Relaxed structures from a DFT study of these cases:
- tetrakis(dimethylamido)hafnium adsorbed on a full inhibitor layer of butanal (bound by butanal → C4H7O* + ½ H2; 5.6 per nm²) on bare TiN(100)
- the reaction [C4H7O]* + Hf(NMe2)4 → NMe2* + [C4H7O]Hf(NMe2)3* (Hf(NMe2)4 = tetrakis(dimethylamido)hafnium) at a full inhibitor layer of butanal (bound by butanal → C4H7O* + ½ H2; 5.6 per nm²) on bare TiN(100)
- tetrakis(dimethylamido)hafnium adsorbed on a full inhibitor layer of butanal (bound by butanal → C4H7O* + ½ H2; 5.6 per nm²), less one molecule per cell, on bare TiN(100)
- the reaction [C4H7O]* + Hf(NMe2)4 → NMe2* + [C4H7O]Hf(NMe2)3* (Hf(NMe2)4 = tetrakis(dimethylamido)hafnium) at a full inhibitor layer of butanal (bound by butanal → C4H7O* + ½ H2; 5.6 per nm²), less one molecule per cell, on bare TiN(100)
- the reaction Hf(NMe2)4 → C8H23HfN4* + H* (by C-H scission, on the surface's metal atoms; Hf(NMe2)4 = tetrakis(dimethylamido)hafnium) at a full inhibitor layer of butanal (bound by butanal → C4H7O* + ½ H2; 5.6 per nm²), less one molecule per cell, on bare TiN(100)

They can include metastable forms and reference structures, such as a clean host or a free molecule. Learned potentials proposed many of the starting structures, and made any amorphous part.

A slab (C44H87HfN84O9Ti80), relaxed in r2SCAN+rVV10 with the first 80 atoms held:
305
Lattice="13.3585 0 0 0 13.3585 0 0 0 32.5" pbc="T T F"
N 0 0 6
N 6.679 0 6
Ti 4.676 0.668 6
Ti 11.355 0.668 6
N 2.672 1.336 6
N 9.351 1.336 6
Ti 0.668 2.004 6
Ti 7.347 2.004 6
N 5.343 2.672 6
N 12.023 2.672 6
Ti 3.34 3.34 6
Ti 10.019 3.34 6
N 1.336 4.008 6
N 8.015 4.008 6
Ti 6.011 4.676 6
Ti 12.691 4.676 6
N 4.008 5.343 6
N 10.687 5.343 6
Ti 2.004 6.011 6
Ti 8.683 6.011 6
N 0 6.679 6
N 6.679 6.679 6
Ti 4.676 7.347 6
Ti 11.355 7.347 6
N 2.672 8.015 6
N 9.351 8.015 6
Ti 0.668 8.683 6
Ti 7.347 8.683 6
N 5.343 9.351 6
N 12.023 9.351 6
Ti 3.34 10.019 6
Ti 10.019 10.019 6
N 1.336 10.687 6
N 8.015 10.687 6
Ti 6.011 11.355 6
Ti 12.691 11.355 6
N 4.008 12.023 6
N 10.687 12.023 6
Ti 2.004 12.691 6
Ti 8.683 12.691 6
Ti 0 0 8.112
Ti 6.679 0 8.112
N 4.676 0.668 8.112
N 11.355 0.668 8.112
Ti 2.672 1.336 8.112
Ti 9.351 1.336 8.112
N 0.668 2.004 8.112
N 7.347 2.004 8.112
Ti 5.343 2.672 8.112
Ti 12.023 2.672 8.112
N 3.34 3.34 8.112
N 10.019 3.34 8.112
Ti 1.336 4.008 8.112
Ti 8.015 4.008 8.112
N 6.011 4.676 8.112
N 12.691 4.676 8.112
Ti 4.008 5.343 8.112
Ti 10.687 5.343 8.112
N 2.004 6.011 8.112
N 8.683 6.011 8.112
Ti 0 6.679 8.112
Ti 6.679 6.679 8.112
N 4.676 7.347 8.112
N 11.355 7.347 8.112
Ti 2.672 8.015 8.112
Ti 9.351 8.015 8.112
N 0.668 8.683 8.112
N 7.347 8.683 8.112
Ti 5.343 9.351 8.112
Ti 12.023 9.351 8.112
N 3.34 10.019 8.112
N 10.019 10.019 8.112
Ti 1.336 10.687 8.112
Ti 8.015 10.687 8.112
N 6.011 11.355 8.112
N 12.691 11.355 8.112
Ti 4.008 12.023 8.112
Ti 10.687 12.023 8.112
N 2.004 12.691 8.112
N 8.683 12.691 8.112
Ti 4.671 0.649 10.221
Ti 11.365 0.668 10.225
N 2.674 1.337 10.226
Ti 0.659 1.967 10.213
Ti 7.351 2.025 10.217
N 5.344 2.665 10.243
N 12.021 2.676 10.232
Ti 3.362 3.355 10.197
Ti 10.005 3.354 10.219
N 1.33 4.006 10.232
Ti 6.016 4.671 10.239
Ti 12.661 4.699 10.212
Ti 2.031 6.026 10.23
Ti 8.713 6.004 10.235
N 0.003 6.682 10.238
Ti 4.672 7.345 10.23
Ti 11.344 7.358 10.236
N 2.669 8.023 10.248
Ti 0.649 8.681 10.23
Ti 7.352 8.706 10.236
Ti 3.368 10.019 10.224
Ti 10.026 9.999 10.228
N 1.338 10.68 10.235
Ti 6.006 11.33 10.22
Ti 12.685 11.364 10.224
N 10.682 12.02 10.238
Ti 1.996 12.686 10.22
Ti 8.677 12.674 10.222
N 6.679 13.356 10.236
N 9.352 1.334 10.25
N 8.013 4.013 10.269
N 4.017 5.345 10.261
N 10.691 5.35 10.271
N 6.691 6.682 10.268
N 9.345 8.014 10.275
N 5.348 9.341 10.278
N 12.023 9.353 10.27
N 8.018 10.687 10.27
N 4.008 12.022 10.261
N -0.001 13.352 10.265
Ti 6.673 0.006 12.211
Ti 2.666 1.328 12.204
Ti 12.039 2.667 12.215
Ti 1.347 4.014 12.201
Ti 0.02 6.677 12.246
Ti 1.326 10.697 12.213
Ti 10.694 12.042 12.222
N 4.672 0.675 12.327
N 11.35 0.679 12.345
Ti 9.337 1.334 12.312
N 0.674 2.012 12.332
N 7.325 1.981 12.296
Ti 5.328 2.676 12.302
N 3.312 3.319 12.262
N 10.049 3.339 12.275
N 6.038 4.674 12.332
N 12.717 4.666 12.325
N 8.689 5.99 12.303
Ti 6.675 6.668 12.285
N 4.679 7.315 12.302
N 11.366 7.352 12.316
Ti 2.676 7.997 12.321
N 0.679 8.692 12.339
N 7.324 8.692 12.305
N 3.322 10.04 12.264
N 10.029 10.039 12.314
N 6.006 11.36 12.319
N 12.694 11.367 12.318
N 1.999 12.694 12.317
N 8.686 12.709 12.32
Ti 8.02 3.992 12.441
Ti 3.991 5.333 12.436
N 2.005 5.999 12.356
Ti 9.371 8.023 12.48
Ti 5.343 9.347 12.477
Ti 8.012 10.704 12.537
Ti 4.008 12.038 12.519
Ti 0 0.008 12.567
Ti 10.708 5.339 12.566
Ti 12.035 9.354 12.561
O 4.078 4.956 14.342
O 9.12 8.02 14.325
O 13.35 0.043 14.414
O 8.205 3.612 14.358
O 10.783 5.324 14.388
H 13.303 7.127 14.421
O 4.912 9.178 14.352
O 12 9.386 14.397
O 7.932 10.838 14.376
O 3.934 12.074 14.369
C 9.099 2.724 14.73
C 3.652 9.053 14.715
H 7.934 0.951 14.777
C 8.932 1.373 14.845
H 3.538 2.384 14.831
C 4.889 4.004 14.769
H 3.459 6.947 14.838
H 1.134 2.347 14.88
H 7.786 5.788 14.851
C 2.94 7.899 14.878
H 3.134 9.996 14.901
C 4.576 2.695 14.953
H 10.089 3.132 14.959
H 5.91 4.314 15.001
H 1.153 5.89 14.953
C 8.041 7.866 15.077
H 6.201 11.705 15.069
H 10.979 0.9 15.224
C 0.631 6.81 15.224
H 9.917 12.858 15.156
H 2.648 0.029 15.296
H 5.502 0.788 15.317
C 7.374 6.708 15.261
H 10.548 10.532 15.284
H 1.119 8.905 15.424
C 7.173 11.305 15.369
C 3.265 12.496 15.441
C 9.989 0.536 15.51
C 11.39 9.861 15.481
C 0.083 0.688 15.573
C 1.604 7.934 15.579
H 7.708 8.772 15.587
C 5.485 1.801 15.738
H 6.501 2.2 15.683
C 10.66 5.613 15.68
C 0.689 1.872 15.753
H 5.361 6.264 15.866
H 10.108 6.529 15.89
H 13.313 6.58 16.047
C 6.307 6.59 16.305
H 12.988 0.152 16.409
H 11.728 3.964 16.413
C 3.311 11.889 16.634
C 11.16 4.858 16.668
H 6.113 7.578 16.738
H 1.795 7.867 16.657
C 11.74 9.545 16.734
H 3.921 10.995 16.742
C 7.535 11.241 16.657
H 0.644 3.633 16.929
H 3.457 5.854 16.919
H 12.551 8.837 16.887
H 8.489 10.779 16.899
C 9.857 0.56 17.034
H 7 4.634 16.966
C 0.864 2.567 17.065
C 5.05 1.732 17.202
H 8.878 0.189 17.342
H 4.03 1.351 17.288
H 1.929 2.542 17.341
H 9.961 1.584 17.403
C 6.731 5.603 17.398
H 0.715 11.232 17.403
H 5.792 12.208 17.381
H 10.622 13.3 17.511
H 10.415 10.933 17.641
H 2.082 13.321 17.599
H 5.085 2.724 17.66
H 1.911 5.563 17.73
H 5.7 1.065 17.772
C 3.004 5.464 17.841
C 6.662 11.682 17.782
C 2.532 12.348 17.819
H 3.243 4.4 17.901
H 7.611 5.973 17.93
C 11.041 10.086 17.937
H 12.323 2.082 17.996
H 9.416 8.642 17.987
H 5.634 9.791 18.046
C 10.978 5.199 18.111
H 5.928 5.446 18.123
H 3.681 8.068 18.132
C 0.032 2.022 18.218
H 10.226 5.989 18.199
C 1.439 11.35 18.214
H 12.661 6.558 18.348
H 0.267 0.977 18.432
H 1.869 10.365 18.417
H 7.196 12.397 18.422
H 10.576 4.329 18.645
C 6.207 10.504 18.644
H 11.778 10.486 18.644
H 13.044 4.879 18.726
C 10.186 9.038 18.656
H 3.207 12.5 18.672
C 12.269 5.645 18.804
H 2.126 7.78 18.947
N 3.484 6.15 19.015
C 3.207 7.571 18.993
H 10.801 8.198 18.988
H 0.221 2.592 19.129
H 7.068 9.97 19.053
H 0.907 11.675 19.111
H 9.694 9.462 19.535
H 5.585 10.832 19.481
H 6.269 7.726 19.615
H 3.446 1.895 19.697
H 5.944 2.016 19.878
H 12.1 5.843 19.866
H 3.59 8.059 19.9
H 7.799 7.107 20.247
H 2.489 3.143 20.509
C 6.783 7.425 20.529
C 3.425 2.575 20.563
N 4.568 3.464 20.57
C 5.816 2.743 20.692
H 6.663 3.432 20.654
Hf 4.29 5.475 20.745
H 1.304 5.543 20.807
N 6.058 6.366 21.189
H 6.887 8.315 21.17
H 3.378 1.952 21.47
H 5.874 2.181 21.638
C 1.459 5.751 21.871
H 0.923 6.685 22.103
H 7.732 5.51 22.165
N 2.871 5.854 22.173
H 0.969 4.947 22.445
C 6.723 5.891 22.384
H 6.163 5.065 22.842
H 6.824 6.679 23.146
C 3.093 6.2 23.559
H 4.16 6.295 23.771
H 2.619 7.159 23.82
H 2.682 5.441 24.244

A slab (C44H87HfN84O9Ti80), relaxed in r2SCAN+rVV10 with the first 80 atoms held:
305
Lattice="13.3585 0 0 0 13.3585 0 0 0 32.5" pbc="T T F"
N 0 0 6
N 6.679 0 6
Ti 4.676 0.668 6
Ti 11.355 0.668 6
N 2.672 1.336 6
N 9.351 1.336 6
Ti 0.668 2.004 6
Ti 7.347 2.004 6
N 5.343 2.672 6
N 12.023 2.672 6
Ti 3.34 3.34 6
Ti 10.019 3.34 6
N 1.336 4.008 6
N 8.015 4.008 6
Ti 6.011 4.676 6
Ti 12.691 4.676 6
N 4.008 5.343 6
N 10.687 5.343 6
Ti 2.004 6.011 6
Ti 8.683 6.011 6
N 0 6.679 6
N 6.679 6.679 6
Ti 4.676 7.347 6
Ti 11.355 7.347 6
N 2.672 8.015 6
N 9.351 8.015 6
Ti 0.668 8.683 6
Ti 7.347 8.683 6
N 5.343 9.351 6
N 12.023 9.351 6
Ti 3.34 10.019 6
Ti 10.019 10.019 6
N 1.336 10.687 6
N 8.015 10.687 6
Ti 6.011 11.355 6
Ti 12.691 11.355 6
N 4.008 12.023 6
N 10.687 12.023 6
Ti 2.004 12.691 6
Ti 8.683 12.691 6
Ti 0 0 8.112
Ti 6.679 0 8.112
N 4.676 0.668 8.112
N 11.355 0.668 8.112
Ti 2.672 1.336 8.112
Ti 9.351 1.336 8.112
N 0.668 2.004 8.112
N 7.347 2.004 8.112
Ti 5.343 2.672 8.112
Ti 12.023 2.672 8.112
N 3.34 3.34 8.112
N 10.019 3.34 8.112
Ti 1.336 4.008 8.112
Ti 8.015 4.008 8.112
N 6.011 4.676 8.112
N 12.691 4.676 8.112
Ti 4.008 5.343 8.112
Ti 10.687 5.343 8.112
N 2.004 6.011 8.112
N 8.683 6.011 8.112
Ti 0 6.679 8.112
Ti 6.679 6.679 8.112
N 4.676 7.347 8.112
N 11.355 7.347 8.112
Ti 2.672 8.015 8.112
Ti 9.351 8.015 8.112
N 0.668 8.683 8.112
N 7.347 8.683 8.112
Ti 5.343 9.351 8.112
Ti 12.023 9.351 8.112
N 3.34 10.019 8.112
N 10.019 10.019 8.112
Ti 1.336 10.687 8.112
Ti 8.015 10.687 8.112
N 6.011 11.355 8.112
N 12.691 11.355 8.112
Ti 4.008 12.023 8.112
Ti 10.687 12.023 8.112
N 2.004 12.691 8.112
N 8.683 12.691 8.112
Ti 4.671 0.649 10.22
Ti 11.365 0.668 10.226
N 2.673 1.337 10.226
Ti 0.659 1.967 10.214
Ti 7.351 2.025 10.217
N 5.344 2.666 10.243
N 12.022 2.676 10.233
Ti 3.362 3.355 10.197
Ti 10.006 3.353 10.22
N 1.329 4.006 10.232
Ti 6.016 4.673 10.241
Ti 12.661 4.698 10.213
Ti 2.031 6.026 10.231
Ti 8.712 6.003 10.236
N 0.003 6.681 10.238
Ti 4.673 7.344 10.231
Ti 11.344 7.358 10.235
N 2.67 8.023 10.249
Ti 0.65 8.681 10.23
Ti 7.351 8.705 10.239
Ti 3.368 10.019 10.225
Ti 10.026 9.999 10.228
N 1.338 10.68 10.235
Ti 6.005 11.33 10.219
Ti 12.685 11.365 10.223
N 10.682 12.02 10.238
Ti 1.996 12.687 10.219
Ti 8.678 12.674 10.222
N 6.679 13.356 10.236
N 9.352 1.334 10.25
N 8.013 4.013 10.269
N 4.016 5.345 10.261
N 10.691 5.349 10.272
N 6.691 6.682 10.27
N 9.345 8.014 10.276
N 5.347 9.34 10.278
N 12.023 9.353 10.27
N 8.018 10.688 10.271
N 4.007 12.023 10.261
N -0.001 13.352 10.265
Ti 6.672 0.006 12.21
Ti 2.665 1.328 12.204
Ti 12.039 2.665 12.216
Ti 1.347 4.014 12.202
Ti 0.019 6.677 12.247
Ti 1.326 10.697 12.213
Ti 10.694 12.042 12.222
N 4.672 0.676 12.326
N 11.35 0.678 12.347
Ti 9.338 1.334 12.312
N 0.674 2.011 12.337
N 7.324 1.981 12.295
Ti 5.327 2.677 12.301
N 3.311 3.319 12.259
N 10.048 3.338 12.276
N 6.037 4.674 12.336
N 12.716 4.665 12.325
N 8.689 5.989 12.302
Ti 6.676 6.668 12.295
N 4.679 7.315 12.305
N 11.366 7.351 12.317
Ti 2.674 7.995 12.323
N 0.68 8.692 12.339
N 7.325 8.695 12.303
N 3.322 10.041 12.263
N 10.029 10.038 12.314
N 6.006 11.362 12.319
N 12.694 11.367 12.314
N 1.999 12.694 12.315
N 8.686 12.709 12.32
Ti 8.019 3.992 12.442
Ti 3.991 5.332 12.438
N 2.004 5.999 12.359
Ti 9.376 8.023 12.471
Ti 5.34 9.349 12.475
Ti 8.011 10.706 12.536
Ti 4.008 12.039 12.521
Ti 0 0.005 12.571
Ti 10.708 5.337 12.567
Ti 12.036 9.355 12.558
O 4.067 4.943 14.343
O 9.119 7.996 14.321
O 13.348 0.02 14.416
O 8.2 3.609 14.358
O 10.783 5.318 14.389
H 13.301 7.159 14.415
O 4.91 9.179 14.352
O 12.005 9.396 14.395
O 7.93 10.837 14.376
O 3.929 12.077 14.368
C 9.091 2.719 14.732
C 3.65 9.054 14.713
H 7.925 0.947 14.768
C 8.923 1.368 14.843
H 3.527 2.37 14.815
C 4.878 3.989 14.766
H 3.452 6.947 14.838
H 1.116 2.308 14.948
C 4.565 2.679 14.939
H 7.8 5.751 14.907
C 2.937 7.901 14.878
H 3.131 9.998 14.897
H 10.08 3.125 14.967
H 5.899 4.298 15.003
H 1.131 5.904 14.955
C 8.004 7.849 15.021
H 6.238 11.757 15.1
C 7.354 6.686 15.239
C 0.619 6.831 15.223
H 9.923 12.859 15.158
H 2.637 0.009 15.318
H 5.494 0.77 15.268
H 10.963 0.915 15.274
H 10.522 10.519 15.261
H 1.127 8.918 15.439
C 7.184 11.286 15.386
C 9.97 0.534 15.526
H 7.615 8.77 15.457
C 11.386 9.881 15.47
C 3.267 12.484 15.45
C 0.063 0.632 15.594
C 1.603 7.942 15.585
C 5.475 1.774 15.71
H 6.49 2.176 15.663
C 10.655 5.612 15.68
C 0.664 1.813 15.807
H 5.328 6.243 15.796
H 10.112 6.534 15.883
H 13.292 6.609 16.041
C 6.246 6.622 16.247
H 12.958 0.073 16.407
H 11.707 3.956 16.422
H 6.015 7.636 16.591
C 3.336 11.867 16.637
C 11.146 4.856 16.671
H 1.799 7.864 16.662
C 11.751 9.607 16.729
H 3.961 10.981 16.726
C 7.523 11.121 16.671
H 3.52 6.01 16.949
H 12.584 8.928 16.896
H 8.445 10.59 16.892
C 9.787 0.538 17.044
H 0.58 3.554 17.007
C 0.808 2.489 17.133
H 6.913 4.73 17.097
H 4.011 1.311 17.248
C 5.038 1.674 17.171
H 8.805 0.145 17.315
H 9.859 1.56 17.427
H 1.867 2.471 17.433
C 6.635 5.734 17.433
H 5.832 12.144 17.444
H 1.946 5.387 17.459
H 0.765 11.161 17.458
H 10.546 13.288 17.54
H 3.389 4.358 17.566
H 10.372 10.959 17.607
H 2.102 13.27 17.642
H 5.676 0.981 17.723
H 5.092 2.652 17.658
C 3.022 5.377 17.695
C 6.666 11.542 17.816
C 2.573 12.302 17.841
C 11.031 10.144 17.921
H 12.252 1.972 18.013
H 7.496 6.151 17.962
H 9.471 8.634 17.988
H 5.515 9.708 17.953
C 10.972 5.211 18.112
H 5.808 5.639 18.143
H 10.227 6.009 18.195
C 13.315 1.923 18.261
H 12.659 6.562 18.316
C 1.508 11.281 18.251
H 1.959 10.301 18.431
H 0.199 0.879 18.471
H 7.236 12.181 18.504
H 3.339 7.912 18.573
C 6.13 10.341 18.598
H 11.75 10.585 18.622
H 10.566 4.351 18.658
H 13.042 4.887 18.718
C 10.216 9.075 18.656
H 3.264 12.457 18.681
C 12.27 5.657 18.79
N 3.272 5.84 19.038
H 10.862 8.269 19.009
H 6.951 9.724 18.971
H 1.741 7.312 19.078
H 0.117 2.488 19.181
C 2.825 7.204 19.243
H 0.995 11.587 19.166
H 6.54 2.282 19.547
H 9.699 9.496 19.522
H 5.526 10.654 19.454
H 4.214 1.366 19.768
H 12.11 5.871 19.85
H 5.595 7.726 19.757
H 6.9 3.842 20.301
H 3.024 7.534 20.274
C 6.311 2.928 20.407
H 7.226 7.422 20.363
N 4.897 3.24 20.482
C 4.093 2.041 20.627
H 3.032 2.295 20.706
Hf 4.13 5.114 20.719
C 6.168 7.505 20.66
H 1.061 5.557 20.904
H 6.659 2.399 21.309
N 5.697 6.29 21.283
H 6.089 8.374 21.332
H 4.368 1.472 21.53
C 1.251 5.249 21.934
H 0.627 4.364 22.137
N 2.657 4.968 22.13
H 7.535 5.836 22.224
C 6.466 5.954 22.462
H 0.895 6.051 22.6
H 6.129 5.004 22.891
H 6.386 6.72 23.248
C 2.931 4.564 23.491
H 3.992 4.329 23.625
H 2.361 3.664 23.771
H 2.674 5.351 24.217

A slab (C36H63N80O9Ti80), relaxed in r2SCAN+rVV10 with the first 80 atoms held:
268
Lattice="13.3585 0 0 0 13.3585 0 0 0 27.5" pbc="T T F"
N 0 0 6
N 6.679 0 6
Ti 4.676 0.668 6
Ti 11.355 0.668 6
N 2.672 1.336 6
N 9.351 1.336 6
Ti 0.668 2.004 6
Ti 7.347 2.004 6
N 5.343 2.672 6
N 12.023 2.672 6
Ti 3.34 3.34 6
Ti 10.019 3.34 6
N 1.336 4.008 6
N 8.015 4.008 6
Ti 6.011 4.676 6
Ti 12.691 4.676 6
N 4.008 5.343 6
N 10.687 5.343 6
Ti 2.004 6.011 6
Ti 8.683 6.011 6
N 0 6.679 6
N 6.679 6.679 6
Ti 4.676 7.347 6
Ti 11.355 7.347 6
N 2.672 8.015 6
N 9.351 8.015 6
Ti 0.668 8.683 6
Ti 7.347 8.683 6
N 5.343 9.351 6
N 12.023 9.351 6
Ti 3.34 10.019 6
Ti 10.019 10.019 6
N 1.336 10.687 6
N 8.015 10.687 6
Ti 6.011 11.355 6
Ti 12.691 11.355 6
N 4.008 12.023 6
N 10.687 12.023 6
Ti 2.004 12.691 6
Ti 8.683 12.691 6
Ti 0 0 8.112
Ti 6.679 0 8.112
N 4.676 0.668 8.112
N 11.355 0.668 8.112
Ti 2.672 1.336 8.112
Ti 9.351 1.336 8.112
N 0.668 2.004 8.112
N 7.347 2.004 8.112
Ti 5.343 2.672 8.112
Ti 12.023 2.672 8.112
N 3.34 3.34 8.112
N 10.019 3.34 8.112
Ti 1.336 4.008 8.112
Ti 8.015 4.008 8.112
N 6.011 4.676 8.112
N 12.691 4.676 8.112
Ti 4.008 5.343 8.112
Ti 10.687 5.343 8.112
N 2.004 6.011 8.112
N 8.683 6.011 8.112
Ti 0 6.679 8.112
Ti 6.679 6.679 8.112
N 4.676 7.347 8.112
N 11.355 7.347 8.112
Ti 2.672 8.015 8.112
Ti 9.351 8.015 8.112
N 0.668 8.683 8.112
N 7.347 8.683 8.112
Ti 5.343 9.351 8.112
Ti 12.023 9.351 8.112
N 3.34 10.019 8.112
N 10.019 10.019 8.112
Ti 1.336 10.687 8.112
Ti 8.015 10.687 8.112
N 6.011 11.355 8.112
N 12.691 11.355 8.112
Ti 4.008 12.023 8.112
Ti 10.687 12.023 8.112
N 2.004 12.691 8.112
N 8.683 12.691 8.112
Ti 4.667 0.643 10.218
Ti 11.365 0.668 10.223
N 2.673 1.338 10.226
N 9.352 1.334 10.245
Ti 0.662 1.968 10.21
Ti 7.353 2.026 10.216
N 5.345 2.665 10.243
N 12.022 2.676 10.229
Ti 3.362 3.357 10.198
Ti 10.005 3.354 10.216
N 1.331 4.006 10.231
Ti 6.017 4.678 10.24
Ti 12.663 4.699 10.211
Ti 2.034 6.025 10.232
Ti 8.709 6.003 10.236
N 0.004 6.681 10.238
Ti 4.673 7.341 10.234
Ti 11.344 7.36 10.234
N 2.67 8.023 10.25
Ti 0.649 8.68 10.231
Ti 7.348 8.705 10.241
Ti 3.368 10.023 10.226
Ti 10.026 9.999 10.227
N 1.337 10.68 10.234
Ti 6.002 11.332 10.22
Ti 12.685 11.364 10.229
N 10.682 12.02 10.237
Ti 1.996 12.687 10.221
Ti 8.677 12.673 10.22
N 6.679 13.357 10.234
N 8.013 4.014 10.271
N 4.017 5.345 10.265
N 10.691 5.351 10.27
N 6.691 6.683 10.271
N 9.344 8.013 10.275
N 5.345 9.341 10.278
N 12.023 9.354 10.273
N 8.016 10.687 10.27
N 4.006 12.023 10.265
N -0.001 13.352 10.27
Ti 6.672 0.003 12.206
Ti 2.664 1.328 12.204
Ti 12.042 2.665 12.208
Ti 1.348 4.012 12.201
Ti 0.016 6.678 12.245
Ti 1.329 10.692 12.209
Ti 10.69 12.04 12.22
N 4.673 0.676 12.326
N 11.35 0.677 12.34
Ti 9.336 1.338 12.303
N 0.675 2.015 12.341
N 7.326 1.983 12.296
Ti 5.334 2.674 12.286
N 3.315 3.316 12.259
N 10.051 3.339 12.267
N 6.039 4.669 12.34
N 12.718 4.665 12.321
N 8.687 5.987 12.301
Ti 6.671 6.669 12.305
N 4.677 7.313 12.308
N 11.364 7.354 12.319
Ti 2.674 7.987 12.321
N 0.68 8.69 12.342
N 7.32 8.703 12.299
N 3.318 10.046 12.263
N 10.026 10.035 12.306
N 6.003 11.364 12.316
N 12.691 11.363 12.326
N 1.998 12.693 12.317
N 8.684 12.711 12.315
Ti 8.021 3.998 12.45
N 2.006 5.996 12.358
Ti 3.996 5.322 12.454
Ti 9.377 8.022 12.462
Ti 5.333 9.36 12.47
Ti 8.011 10.707 12.537
Ti 13.354 0.008 12.57
Ti 10.708 5.334 12.553
Ti 12.032 9.358 12.575
Ti 4.004 12.047 12.558
O 4.089 4.923 14.344
O 9.073 7.951 14.311
O 4.875 9.193 14.344
O 13.355 0.004 14.411
O 8.247 3.616 14.363
O 10.794 5.304 14.38
O 11.995 9.39 14.406
O 7.976 10.836 14.364
O 3.969 12.089 14.392
H 13.33 7.105 14.453
C 9.136 2.711 14.709
C 3.618 9.029 14.707
H 7.908 0.999 14.782
C 8.93 1.368 14.827
H 3.473 2.395 14.764
C 4.858 3.963 14.841
H 10.14 3.099 14.912
H 1.171 5.831 14.907
H 3.507 6.921 14.851
C 7.907 7.836 14.925
C 2.954 7.853 14.898
H 3.066 9.954 14.889
C 4.497 2.668 15.013
H 7.733 5.727 15.038
H 5.857 4.277 15.148
H 9.846 12.812 15.054
H 10.966 0.802 15.188
H 5.794 0.948 15.173
C 0.656 6.736 15.235
C 7.261 6.688 15.233
H 7.454 8.78 15.223
H 6.586 11.911 15.427
C 9.959 0.47 15.454
C 7.46 11.258 15.515
C 1.643 7.829 15.643
H 1.152 8.807 15.592
C 11.595 9.866 15.582
H 11.294 10.919 15.581
C 0.143 12.889 15.643
C 10.61 5.639 15.652
H 0.506 11.858 15.71
C 3.564 12.229 15.651
C 5.288 1.677 15.825
H 10.003 6.53 15.803
H 2.788 12.983 15.808
H 5.258 6.195 15.878
H 13.346 6.464 16.052
C 6.13 6.751 16.22
H 7.055 2.864 16.321
H 5.807 7.792 16.316
H 4.571 1.07 16.382
H 11.739 4.085 16.504
H 4.793 10.749 16.461
H 12.861 1.253 16.634
C 13.226 0.234 16.75
C 11.122 4.963 16.69
H 1.882 7.671 16.704
H 11.846 8.095 16.66
C 11.557 9.142 16.708
H 8.791 10.196 16.705
C 7.941 10.875 16.704
C 4.035 11.5 16.672
C 6.278 2.282 16.814
C 9.806 0.424 16.974
H 8.782 0.173 17.249
H 10.044 1.4 17.406
H 6.768 1.492 17.387
H 10.469 13.034 17.413
H 5.755 2.937 17.513
H 6.927 5.18 17.494
C 6.575 6.211 17.581
H 1.964 10.105 17.857
H 10.897 10.752 17.928
H 6.564 12.012 17.855
H 7.399 6.807 17.981
C 11.118 9.684 18.027
C 7.352 11.268 18.015
C 10.857 5.35 18.107
H 10.276 6.279 18.12
C 3.518 11.608 18.065
H 0.549 12.105 18.104
H 2.829 12.453 18.135
C 0.022 13.064 18.136
H 6.004 9.571 18.2
H 5.755 6.227 18.304
H 10.177 9.204 18.33
H 9.146 4.05 18.409
H 3.493 9.469 18.453
C 2.814 10.323 18.508
H 11.801 5.564 18.624
H 8.116 11.748 18.64
H 12.396 12.851 18.573
H 1.729 0.951 18.661
C 6.792 10.062 18.775
H 4.34 11.817 18.76
H 10.682 3.333 18.897
C 10.108 4.263 18.881
H 13.087 9.967 18.899
H 7.575 9.321 18.952
C 0.746 0.688 19.057
C 12.15 9.459 19.132
H 0.175 1.614 19.153
H 12.37 8.394 19.243
H 2.45 10.399 19.536
H 6.381 10.354 19.744
H 9.926 4.562 19.915
H 0.881 0.271 20.057
H 11.788 9.83 20.093
